Relaxed surfaces of TiCrAs (P-62m)

Miller indices refer to the conventional cell with roughly a = 6.4 Å, c = 3.5 Å. A slab's termination, or an adsorbate's site, needn't be the most stable one. Unless it was free, the lattice is the bulk crystal's, which may come from another functional.

A (10-11) slab (24 As, 24 Cr and 24 Ti atoms), relaxed in PBEsol:
72
Lattice="6.5555 0 0 0 13.1234 0 0 0 26.0865" pbc="T T F"
As 5.837 1.164 7.308
Ti 1.198 2.655 7.868
Ti 4.509 9.455 7.99
As 0.022 4.828 8.113
As 3.179 11.531 8.062
As 3.51 7.308 8.283
Cr 1.271 0.174 8.359
Cr 5.783 12.136 8.612
Cr 2.331 5.379 8.659
Ti 3.856 0.787 8.805
Ti 0.544 7.265 8.816
As 3.383 3.234 9.006
As 0.149 9.779 9.044
Cr 5.796 2.689 9.447
Cr 2.558 9.347 9.501
Ti 4.744 5.294 9.853
Cr 1.662 1.379 10.039
Ti 1.514 11.669 10.083
Cr 4.977 8.16 10.207
Cr 5.853 0.078 10.374
Cr 2.462 6.65 10.409
Ti 1.269 4.214 10.527
Ti 4.59 10.779 10.551
As 0.071 6.484 11.149
As 3.421 13.055 11.155
As 0.011 2.173 11.63
Ti 3.966 2.446 11.564
Ti 0.599 8.973 11.63
As 3.194 8.721 11.707
As 3.291 4.904 12.025
Cr 5.723 4.392 12.115
As 0.012 11.442 12.114
Cr 2.488 10.976 12.234
Ti 1.464 0.365 12.796
Ti 4.721 6.952 12.796
Cr 4.918 9.834 13.019
Cr 1.64 3.327 13.068
Ti 1.443 6.209 13.291
Ti 4.742 12.796 13.291
Cr 5.766 2.184 13.853
As 3.29 1.719 13.972
Cr 2.446 8.769 13.971
As 0.013 8.257 14.062
As 6.472 4.44 14.38
Ti 3.877 4.188 14.457
Ti 0.688 10.714 14.522
As 3.289 10.988 14.456
As 0.143 0.105 14.931
As 3.349 6.677 14.938
Ti 1.312 2.382 15.535
Ti 4.547 8.946 15.56
Cr 5.74 6.51 15.677
Cr 2.575 13.082 15.712
Cr 1.699 5.001 15.879
Ti 4.792 1.491 16.004
Cr 4.939 11.781 16.047
Ti 1.467 7.867 16.233
Cr 5.835 3.814 16.586
Cr 2.518 10.472 16.639
As 3.426 3.381 17.043
As 0.105 9.926 17.08
Ti 3.822 5.896 17.271
Ti 0.579 12.374 17.282
Cr 5.609 7.782 17.427
Cr 2.505 1.025 17.475
Cr 4.549 12.987 17.727
As 0.232 5.852 17.803
As 6.457 1.629 18.024
As 3.3 8.332 17.974
Ti 1.231 3.706 18.096
Ti 4.476 10.506 18.219
As 2.56 11.997 18.778

A (0001) slab (12 As, 12 Cr and 12 Ti atoms), relaxed in PBEsol with the first 18 atoms held:
36
Lattice="6.5555 0 0 -3.2778 5.6772 0 0 0 26.2154" pbc="T T F"
Cr 1.683 0 10.64
Cr -0.842 1.458 10.64
As 3.278 1.892 10.64
As 0 3.785 10.64
Cr 2.436 4.219 10.64
As 0 0 12.285
Ti 3.916 0 12.285
Ti 1.32 2.286 12.285
Ti -1.958 3.391 12.285
Cr 1.683 0 13.93
Cr -0.842 1.458 13.93
As 3.278 1.892 13.93
As 0 3.785 13.93
Cr 2.436 4.219 13.93
As 0 0 15.575
Ti 3.916 0 15.575
Ti 1.32 2.286 15.575
Ti -1.958 3.391 15.575
As 3.278 1.892 7.166
As 0 3.785 7.166
Cr 1.842 0 7.577
Cr -0.921 1.595 7.577
Cr 2.357 4.082 7.577
As 0 0 8.965
Ti 3.874 0 8.962
Ti 1.341 2.322 8.962
Ti -1.937 3.355 8.962
As 3.278 1.892 17.232
As 0 3.785 17.232
Cr 1.626 0 17.357
Cr -0.813 1.408 17.357
Cr 2.465 4.27 17.357
Ti 4.041 0 18.727
Ti 1.257 2.177 18.727
Ti -2.021 3.5 18.727
As 0 0 19.236
